Relaxed point defects in Ge3N4 (P31c)

Each is one defect in a periodic cell, named by the atoms that it adds and removes. Nearby atoms may have rearranged, and its site needn't be the most stable one. Unless it was free, the lattice is the bulk crystal's, which may come from another functional.

Mn in place of one Ge atom (Ge35MnN48, charge +3, atomic moments summing to 1.8 μB), loosely relaxed in r2SCAN:
84
Lattice="4.1074 -7.1142 5.9397 -8.2148 0 5.9397 -4.1074 -7.1142 -5.9397" pbc="T T T"
N -4.119 -7.102 -4.159
N -2.776 -9.373 -2.705
N -6.721 -7.09 -2.704
N -2.823 -4.824 -2.69
N -5.319 -9.887 -1.354
N -9.324 -6.819 -1.373
N -1.132 -6.834 -1.385
N -5.834 -4.685 -1.383
N -1.244 -2.729 -1.366
N -1.758 -11.72 -1.307
Ge -3.768 -8.944 -1.233
Ge -5.845 -6.516 -1.19
Ge -2.72 -5.911 -1.199
N -4.097 -7.138 -1.139
Mn -1.413 -10.582 0.015
Ge -6.541 -10.166 -0.006
Ge -8.463 -7.704 -0.012
Ge -0.258 -7.643 -0.007
Ge -5.522 -3.483 -0.015
Ge -2.436 -3.053 -0.008
N -2.709 -9.438 0.276
N -6.734 -7.111 0.279
N -2.778 -4.848 0.279
N -1.27 -11.448 1.539
N -5.804 -9.558 1.58
N -9.334 -7.409 1.59
N -1.102 -7.418 1.609
N -5.346 -4.378 1.595
N -1.77 -2.438 1.603
Ge 0.369 -12.421 1.757
Ge -10.921 -8.304 1.754
Ge -2.686 -8.304 1.827
Ge -5.849 -7.731 1.768
N -4.096 -7.121 1.809
Ge -3.765 -5.291 1.771
Ge -1.746 -0.616 1.771
N -4.135 -11.872 2.585
N -8.225 -4.743 2.594
N 0.003 -4.733 2.594
Ge -8.465 -6.533 2.943
Ge 1.67 -4.046 2.941
Ge -4.36 -13.666 2.959
Ge -2.485 -11.207 2.988
Ge -5.55 -10.748 2.955
Ge -0.245 -6.513 2.977
Ge -6.545 -4.065 2.958
Ge -9.644 -3.631 2.976
Ge -1.431 -3.629 2.959
N -6.745 -7.144 3.246
N 1.504 -7.056 3.239
N -2.794 -4.839 3.247
N -6.905 -2.276 3.242
N -6.944 -11.924 3.262
N -2.796 -9.409 3.256
N -5.372 -9.843 4.565
N -1.119 -6.822 4.567
N -5.882 -4.676 4.574
Ge -6.796 -13.029 4.732
Ge -5.856 -6.498 4.724
Ge -2.698 -5.903 4.745
Ge -7.874 -1.819 4.738
Ge -3.78 -8.935 4.753
N -4.107 -7.114 4.754
Ge 2.378 -6.501 4.755
N 0.004 -9.483 5.543
N -8.278 -9.52 5.642
N -4.102 -2.376 5.557
Ge -6.514 -10.187 5.949
Ge -0.251 -7.7 5.926
Ge -5.532 -3.48 5.927
N -6.873 -11.965 6.216
N -2.812 -9.416 6.216
N -6.73 -7.15 6.195
N 1.475 -7.075 6.223
N -2.78 -4.845 6.224
N -6.909 -2.277 6.214
N -1.111 -7.43 7.536
N -5.339 -4.373 7.544
N -5.918 -9.553 7.563
Ge -2.696 -8.333 7.706
Ge -5.85 -7.725 7.714
N -4.103 -7.123 7.695
Ge -3.765 -5.3 7.706
N -4.101 -7.104 10.675

Mn in place of one Ge atom (Ge35MnN48, charge +1, atomic moments summing to 1.9 μB), relaxed in r2SCAN:
84
Lattice="4.1074 -7.1142 5.9397 -8.2148 0 5.9397 -4.1074 -7.1142 -5.9397" pbc="T T T"
N -4.12 -7.103 -4.152
N -2.785 -9.379 -2.71
N -6.73 -7.11 -2.699
N -2.814 -4.831 -2.7
N -9.326 -6.804 -1.363
N -1.12 -6.809 -1.376
N -5.851 -4.688 -1.376
N -1.235 -2.745 -1.364
N -1.761 -11.747 -1.328
N -5.315 -9.882 -1.349
Ge -3.744 -8.942 -1.207
N -4.096 -7.14 -1.168
Ge -5.834 -6.525 -1.197
Ge -2.727 -5.918 -1.206
Mn -1.371 -10.605 -0.002
Ge -6.541 -10.167 -0.005
Ge -8.462 -7.7 -0.008
Ge -0.264 -7.648 0.005
Ge -5.528 -3.485 -0.01
Ge -2.437 -3.054 -0.007
N -2.713 -9.439 0.274
N -6.734 -7.111 0.277
N -2.786 -4.846 0.27
N -1.253 -11.433 1.574
N -5.847 -9.556 1.597
N -9.331 -7.415 1.598
N -1.109 -7.415 1.619
N -5.337 -4.378 1.601
N -1.768 -2.442 1.607
Ge 0.345 -12.425 1.759
Ge -10.934 -8.299 1.758
Ge -2.699 -8.32 1.793
Ge -5.835 -7.724 1.768
N -4.095 -7.13 1.781
Ge -3.76 -5.317 1.766
Ge -1.74 -0.613 1.769
N -4.123 -11.867 2.585
N -8.221 -4.74 2.576
N 0.006 -4.737 2.591
Ge 1.675 -4.05 2.948
Ge -4.359 -13.658 2.964
Ge -2.468 -11.184 2.981
Ge -5.542 -10.749 2.958
Ge -8.461 -6.528 2.951
Ge -0.249 -6.519 2.98
Ge -6.543 -4.065 2.958
Ge -9.642 -3.634 2.968
Ge -1.424 -3.632 2.967
N -6.74 -7.132 3.244
N 1.49 -7.087 3.247
N -2.794 -4.839 3.242
N -6.903 -2.276 3.242
N -6.928 -11.935 3.251
N -2.799 -9.395 3.256
N -5.356 -9.852 4.571
N -1.117 -6.81 4.579
N -5.886 -4.675 4.578
Ge -6.82 -13.035 4.728
Ge -3.775 -8.911 4.749
Ge -5.842 -6.505 4.731
Ge -2.717 -5.914 4.74
Ge -7.876 -1.806 4.735
N -4.111 -7.111 4.754
Ge 2.379 -6.51 4.754
N 0.001 -9.487 5.548
N -4.103 -2.373 5.549
N -8.258 -9.489 5.611
Ge -6.525 -10.171 5.94
Ge -0.252 -7.702 5.934
Ge -5.532 -3.478 5.93
N -6.917 -11.95 6.2
N -2.805 -9.406 6.213
N -6.735 -7.129 6.205
N 1.473 -7.093 6.222
N -2.786 -4.843 6.217
N -6.905 -2.271 6.21
N -1.113 -7.433 7.547
N -5.334 -4.369 7.544
N -5.912 -9.548 7.559
Ge -2.716 -8.32 7.706
Ge -5.839 -7.713 7.713
N -4.107 -7.121 7.723
Ge -3.764 -5.318 7.703
N -4.107 -7.11 10.7

Mn in place of one Ge atom (Ge35MnN48, charge -1, atomic moments summing to 3.7 μB), loosely relaxed in r2SCAN:
84
Lattice="4.1074 -7.1142 5.9397 -8.2148 0 5.9397 -4.1074 -7.1142 -5.9397" pbc="T T T"
N -4.098 -7.127 -4.155
N -2.809 -9.406 -2.702
N -6.747 -7.137 -2.684
N -2.811 -4.824 -2.696
N -1.649 -11.87 -1.469
N -9.335 -6.801 -1.355
N -1.118 -6.766 -1.361
N -1.221 -2.775 -1.361
N -5.305 -9.873 -1.347
N -5.927 -4.672 -1.32
Ge -3.735 -8.904 -1.179
N -4.116 -7.097 -1.194
Ge -5.848 -6.502 -1.198
Ge -2.729 -5.898 -1.2
Mn -1.405 -10.595 -0.071
Ge -6.528 -10.162 -0.006
Ge -8.462 -7.7 -0.008
Ge -0.269 -7.695 -0.012
Ge -5.537 -3.476 0.007
Ge -2.434 -3.044 -0.001
N -2.759 -9.31 0.289
N -6.735 -7.112 0.281
N -2.799 -4.832 0.284
N -1.281 -11.552 1.636
N -5.882 -9.548 1.617
N -9.316 -7.451 1.613
N -1.118 -7.403 1.612
N -5.331 -4.347 1.621
N -1.761 -2.44 1.615
Ge 0.297 -12.42 1.778
Ge -10.931 -8.327 1.772
Ge -2.72 -8.295 1.785
Ge -5.842 -7.713 1.778
N -4.118 -7.091 1.828
Ge -3.764 -5.295 1.786
Ge -1.729 -0.598 1.772
N -4.111 -11.851 2.596
N 0.019 -4.756 2.581
N -8.225 -4.743 2.561
Ge -9.653 -3.634 2.947
Ge -4.361 -13.634 2.973
Ge -2.426 -11.178 2.971
Ge -5.531 -10.748 2.971
Ge -8.474 -6.529 2.964
Ge -0.241 -6.541 2.968
Ge -6.556 -4.07 2.957
Ge 1.702 -4.082 2.96
Ge -1.391 -3.633 2.972
N -6.895 -11.964 3.245
N -6.74 -7.102 3.247
N -6.898 -2.279 3.243
N -2.793 -9.38 3.26
N 1.445 -7.229 3.259
N -2.784 -4.824 3.256
N -5.337 -9.867 4.583
N -1.111 -6.8 4.584
N -5.874 -4.673 4.565
Ge -3.772 -8.918 4.749
Ge -5.847 -6.505 4.747
Ge 2.381 -6.545 4.705
Ge -2.714 -5.914 4.745
Ge -7.868 -1.823 4.742
Ge -6.843 -13.03 4.754
N -4.111 -7.109 4.778
N -8.209 -9.428 5.418
N -4.09 -2.367 5.524
N -0.004 -9.487 5.557
Ge -6.59 -10.156 5.911
Ge -0.247 -7.698 5.937
Ge -5.512 -3.476 5.912
N -6.893 -11.956 6.234
N -2.797 -9.379 6.225
N -6.752 -7.071 6.228
N 1.489 -7.136 6.201
N -2.782 -4.84 6.221
N -6.888 -2.286 6.209
N -5.885 -9.558 7.523
N -5.324 -4.352 7.517
N -1.111 -7.422 7.554
Ge -2.72 -8.303 7.718
Ge -5.855 -7.728 7.699
N -4.119 -7.111 7.74
Ge -3.769 -5.306 7.715
N -4.098 -7.146 10.703

Mn in place of one Ge atom (Ge35MnN48, charge -3, atomic moments summing to 3.8 μB), loosely relaxed in r2SCAN:
84
Lattice="4.1074 -7.1142 5.9397 -8.2148 0 5.9397 -4.1074 -7.1142 -5.9397" pbc="T T T"
N -4.083 -7.128 -4.158
N -2.836 -9.414 -2.7
N -6.751 -7.144 -2.674
N -2.783 -4.822 -2.679
N -1.624 -11.92 -1.569
N -5.341 -9.853 -1.374
N -9.341 -6.796 -1.356
N -1.108 -6.782 -1.35
N -1.208 -2.779 -1.363
N -5.971 -4.66 -1.3
Ge -3.765 -8.897 -1.171
N -4.12 -7.074 -1.206
Ge -5.851 -6.487 -1.194
Ge -2.71 -5.902 -1.188
Mn -1.465 -10.664 -0.056
Ge -6.536 -10.161 -0.015
Ge -8.463 -7.692 -0.01
Ge -0.232 -7.725 -0.012
Ge -5.54 -3.463 0.007
Ge -2.431 -3.039 -0.007
N -2.914 -9.361 0.319
N -6.737 -7.1 0.291
N -2.784 -4.83 0.293
N -5.939 -9.548 1.628
N -9.304 -7.473 1.624
N -1.144 -7.396 1.581
N -5.325 -4.337 1.616
N -1.767 -2.424 1.606
N -1.26 -11.615 1.683
Ge 0.327 -12.418 1.79
Ge -10.93 -8.337 1.78
Ge -2.738 -8.308 1.751
Ge -5.845 -7.716 1.788
N -4.127 -7.087 1.844
Ge -3.765 -5.297 1.786
Ge -1.723 -0.575 1.77
N -4.1 -11.843 2.571
N -8.211 -4.752 2.56
N -0.007 -4.765 2.551
Ge -0.259 -6.556 2.946
Ge 1.677 -4.09 2.942
Ge -9.632 -3.632 2.943
Ge -4.36 -13.622 2.973
Ge -2.412 -11.172 2.966
Ge -5.522 -10.748 2.965
Ge -8.469 -6.538 2.975
Ge -6.547 -4.064 2.954
Ge -1.406 -3.629 2.958
N -6.878 -11.97 3.244
N -6.879 -2.27 3.248
N -2.745 -9.365 3.26
N 1.401 -7.308 3.263
N -6.734 -7.106 3.265
N -2.807 -4.808 3.263
N -5.293 -9.894 4.58
N -1.113 -6.791 4.58
N -5.862 -4.667 4.557
Ge -3.752 -8.918 4.734
Ge 2.358 -6.555 4.673
Ge -2.718 -5.907 4.748
Ge -7.865 -1.814 4.742
Ge -6.855 -13.02 4.764
N -4.11 -7.11 4.792
Ge -5.844 -6.497 4.764
N -0.002 -9.484 5.544
N -8.145 -9.428 5.456
N -4.092 -2.355 5.495
Ge -6.565 -10.156 5.912
Ge -0.246 -7.692 5.934
Ge -5.509 -3.462 5.898
N -2.793 -9.363 6.231
N 1.485 -7.119 6.2
N -2.78 -4.838 6.23
N -6.895 -2.291 6.21
N -6.825 -11.97 6.261
N -6.752 -6.992 6.27
N -5.811 -9.559 7.51
N -5.324 -4.319 7.503
N -1.108 -7.419 7.553
Ge -2.725 -8.286 7.723
Ge -5.856 -7.733 7.702
Ge -3.784 -5.285 7.73
N -4.126 -7.094 7.76
N -4.11 -7.145 10.713

Mn in place of one Ge atom (Ge35MnN48, charge -2, atomic moments summing to 4.5 μB), loosely relaxed in r2SCAN:
84
Lattice="4.1074 -7.1142 5.9397 -8.2148 0 5.9397 -4.1074 -7.1142 -5.9397" pbc="T T T"
N -4.108 -7.123 -4.159
N -2.763 -9.385 -2.704
N -6.74 -7.127 -2.699
N -2.786 -4.867 -2.695
N -1.64 -11.806 -1.404
N -5.399 -9.798 -1.411
N -9.342 -6.809 -1.382
N -1.11 -6.799 -1.354
N -1.237 -2.76 -1.363
N -5.833 -4.72 -1.343
Ge -3.751 -8.971 -1.187
N -4.099 -7.155 -1.2
Ge -5.827 -6.545 -1.194
Ge -2.725 -5.94 -1.175
Ge -1.453 -10.599 -0.001
Ge -6.554 -10.16 -0.029
Ge -8.49 -7.709 -0.024
Ge -0.228 -7.677 0.023
Ge -5.551 -3.457 -0.031
Ge -2.465 -3.051 -0.017
N -2.909 -9.587 0.254
N -6.782 -7.108 0.257
N -2.824 -4.83 0.27
N -1.233 -11.514 1.607
N -5.951 -9.546 1.607
N -9.344 -7.42 1.594
N -1.037 -7.338 1.582
N -5.311 -4.223 1.629
N -1.771 -2.437 1.584
Ge 0.34 -12.43 1.766
Ge -10.938 -8.323 1.766
Mn -2.739 -8.315 1.787
Ge -5.873 -7.696 1.759
N -4.229 -7.03 1.819
Ge -3.821 -5.302 1.77
Ge -1.736 -0.604 1.765
N -4.093 -11.84 2.593
N -8.22 -4.744 2.57
N 0.029 -4.704 2.62
Ge -0.214 -6.517 2.925
Ge -4.349 -13.622 2.959
Ge -2.409 -11.156 2.997
Ge -5.521 -10.727 2.951
Ge -8.487 -6.532 2.97
Ge -6.551 -4.05 2.954
Ge 1.708 -4.058 2.975
Ge -9.648 -3.643 2.96
Ge -1.43 -3.63 2.951
N -6.881 -11.958 3.222
N 1.518 -7.109 3.238
N -2.808 -4.818 3.229
N -6.784 -7.156 3.256
N -6.9 -2.266 3.272
N -2.648 -9.426 3.417
N -5.356 -9.853 4.574
N -1.053 -6.727 4.578
N -5.891 -4.693 4.562
Ge -6.827 -13.018 4.73
Ge -3.746 -8.95 4.749
Ge -5.814 -6.535 4.697
Ge 2.398 -6.507 4.731
Ge -2.702 -5.928 4.695
N -4.082 -7.13 4.787
Ge -7.884 -1.811 4.752
N -0.012 -9.461 5.518
N -4.131 -2.38 5.526
N -8.236 -9.478 5.557
Ge -6.568 -10.148 5.926
Ge -0.244 -7.677 5.914
Ge -5.539 -3.5 5.918
N -6.879 -11.955 6.216
N -6.673 -7.147 6.176
N 1.489 -7.103 6.205
N -2.796 -4.843 6.18
N -6.915 -2.301 6.217
N -2.84 -9.417 6.278
N -5.885 -9.558 7.55
N -1.095 -7.425 7.544
N -5.326 -4.373 7.532
Ge -2.699 -8.312 7.731
Ge -5.821 -7.72 7.698
Ge -3.749 -5.311 7.688
N -4.086 -7.112 7.761
N -4.091 -7.123 10.726

Mn in place of one Ge atom (Ge35MnN48, atomic moments summing to 2.8 μB), loosely relaxed in r2SCAN:
84
Lattice="4.1074 -7.1142 5.9397 -8.2148 0 5.9397 -4.1074 -7.1142 -5.9397" pbc="T T T"
N -4.104 -7.125 -4.156
N -2.781 -9.393 -2.69
N -6.742 -7.133 -2.693
N -2.825 -4.823 -2.708
N -1.726 -11.84 -1.352
N -9.328 -6.806 -1.363
N -1.121 -6.78 -1.369
N -5.888 -4.674 -1.379
N -1.227 -2.762 -1.362
N -5.308 -9.87 -1.345
Ge -3.738 -8.911 -1.185
N -4.114 -7.11 -1.19
Ge -5.847 -6.508 -1.205
Ge -2.736 -5.902 -1.211
Mn -1.375 -10.586 -0.058
Ge -6.535 -10.162 -0.006
Ge -8.463 -7.702 -0.009
Ge -0.269 -7.632 0.016
Ge -5.536 -3.487 -0.017
Ge -2.435 -3.049 -0.003
N -2.712 -9.321 0.271
N -6.737 -7.105 0.276
N -2.793 -4.839 0.273
N -1.28 -11.533 1.551
N -5.865 -9.549 1.606
N -9.325 -7.435 1.606
N -1.121 -7.375 1.626
N -5.34 -4.364 1.601
N -1.761 -2.448 1.614
Ge 0.318 -12.429 1.751
Ge -10.93 -8.324 1.77
Ge -2.71 -8.287 1.781
Ge -5.841 -7.714 1.77
N -4.114 -7.099 1.808
Ge -3.763 -5.299 1.774
Ge -1.731 -0.614 1.774
N -4.121 -11.862 2.582
N -8.224 -4.742 2.569
N 0.02 -4.744 2.608
Ge -2.443 -11.181 2.933
Ge -4.36 -13.651 2.963
Ge -5.537 -10.749 2.961
Ge -8.469 -6.527 2.956
Ge -0.241 -6.525 2.988
Ge -6.548 -4.068 2.956
Ge 1.694 -4.072 2.984
Ge -9.65 -3.635 2.957
Ge -1.405 -3.632 2.976
N -2.799 -9.389 3.237
N -6.745 -7.124 3.248
N -2.789 -4.83 3.25
N -6.898 -2.28 3.24
N -6.918 -11.944 3.253
N 1.468 -7.167 3.253
N -5.356 -9.85 4.569
N -1.115 -6.807 4.589
N -5.874 -4.675 4.57
Ge -6.826 -13.036 4.74
Ge -3.77 -8.918 4.735
Ge 2.38 -6.555 4.737
Ge -5.842 -6.506 4.735
Ge -2.717 -5.915 4.742
Ge -7.866 -1.821 4.739
N -4.11 -7.114 4.765
N -0.003 -9.493 5.549
N -4.101 -2.374 5.546
N -8.243 -9.436 5.604
Ge -6.546 -10.165 5.933
Ge -0.253 -7.709 5.938
Ge -5.523 -3.486 5.933
N -6.884 -11.957 6.216
N -2.803 -9.397 6.209
N -6.74 -7.078 6.221
N 1.481 -7.141 6.213
N -2.789 -4.84 6.218
N -6.899 -2.29 6.215
N -5.886 -9.551 7.541
N -1.117 -7.433 7.549
N -5.328 -4.364 7.551
Ge -2.722 -8.319 7.706
Ge -5.847 -7.718 7.704
N -4.112 -7.119 7.731
Ge -3.763 -5.316 7.71
N -4.096 -7.134 10.701

Mn in place of one Ge atom (Ge35MnN48, charge +2, atomic moments summing to 1.1 μB), loosely relaxed in r2SCAN:
84
Lattice="4.1074 -7.1142 5.9397 -8.2148 0 5.9397 -4.1074 -7.1142 -5.9397" pbc="T T T"
N -4.118 -7.102 -4.147
N -2.78 -9.375 -2.705
N -6.725 -7.101 -2.701
N -2.819 -4.831 -2.694
N -5.321 -9.88 -1.352
N -9.326 -6.816 -1.371
N -1.12 -6.819 -1.378
N -5.845 -4.683 -1.381
N -1.241 -2.738 -1.367
N -1.757 -11.738 -1.325
Ge -3.749 -8.956 -1.209
N -4.096 -7.141 -1.154
Ge -5.845 -6.515 -1.194
Ge -2.713 -5.914 -1.202
Mn -1.386 -10.598 -0.001
Ge -6.541 -10.167 -0.004
Ge -8.463 -7.703 -0.011
Ge -0.265 -7.656 0.003
Ge -5.527 -3.483 -0.015
Ge -2.438 -3.051 -0.009
N -2.713 -9.438 0.275
N -6.732 -7.113 0.279
N -2.783 -4.847 0.274
N -1.261 -11.44 1.561
N -5.832 -9.561 1.593
N -9.329 -7.41 1.594
N -1.102 -7.414 1.621
N -5.345 -4.377 1.596
N -1.768 -2.442 1.605
Ge 0.348 -12.412 1.758
Ge -10.921 -8.303 1.76
Ge -2.681 -8.322 1.8
Ge -5.846 -7.735 1.769
N -4.093 -7.128 1.783
Ge -3.764 -5.297 1.768
Ge -1.747 -0.617 1.769
N -4.126 -11.868 2.588
N -8.223 -4.74 2.58
N 0.004 -4.732 2.592
Ge -8.464 -6.526 2.949
Ge 1.674 -4.05 2.947
Ge -4.358 -13.659 2.96
Ge -2.471 -11.189 2.976
Ge -5.543 -10.751 2.96
Ge -0.244 -6.512 2.978
Ge -6.547 -4.065 2.956
Ge -9.644 -3.635 2.97
Ge -1.426 -3.63 2.964
N -6.741 -7.134 3.243
N 1.501 -7.068 3.242
N -2.796 -4.838 3.244
N -6.905 -2.274 3.243
N -6.935 -11.932 3.258
N -2.801 -9.397 3.257
N -5.367 -9.847 4.57
N -1.117 -6.816 4.573
N -5.882 -4.672 4.573
Ge -6.804 -13.029 4.733
N -4.11 -7.111 4.744
Ge -5.856 -6.497 4.728
Ge -2.703 -5.906 4.742
Ge -7.877 -1.816 4.738
Ge -3.78 -8.929 4.75
Ge 2.372 -6.499 4.758
N 0.001 -9.487 5.545
N -8.264 -9.502 5.62
N -4.103 -2.375 5.554
Ge -6.528 -10.178 5.944
Ge -0.25 -7.703 5.93
Ge -5.531 -3.478 5.929
N -6.889 -11.961 6.213
N -2.809 -9.406 6.215
N -6.734 -7.139 6.199
N 1.474 -7.09 6.222
N -2.786 -4.845 6.221
N -6.907 -2.272 6.214
N -1.111 -7.43 7.541
N -5.341 -4.374 7.541
N -5.913 -9.553 7.56
Ge -2.704 -8.325 7.707
Ge -5.851 -7.723 7.712
N -4.108 -7.122 7.708
Ge -3.767 -5.305 7.707
N -4.105 -7.107 10.697
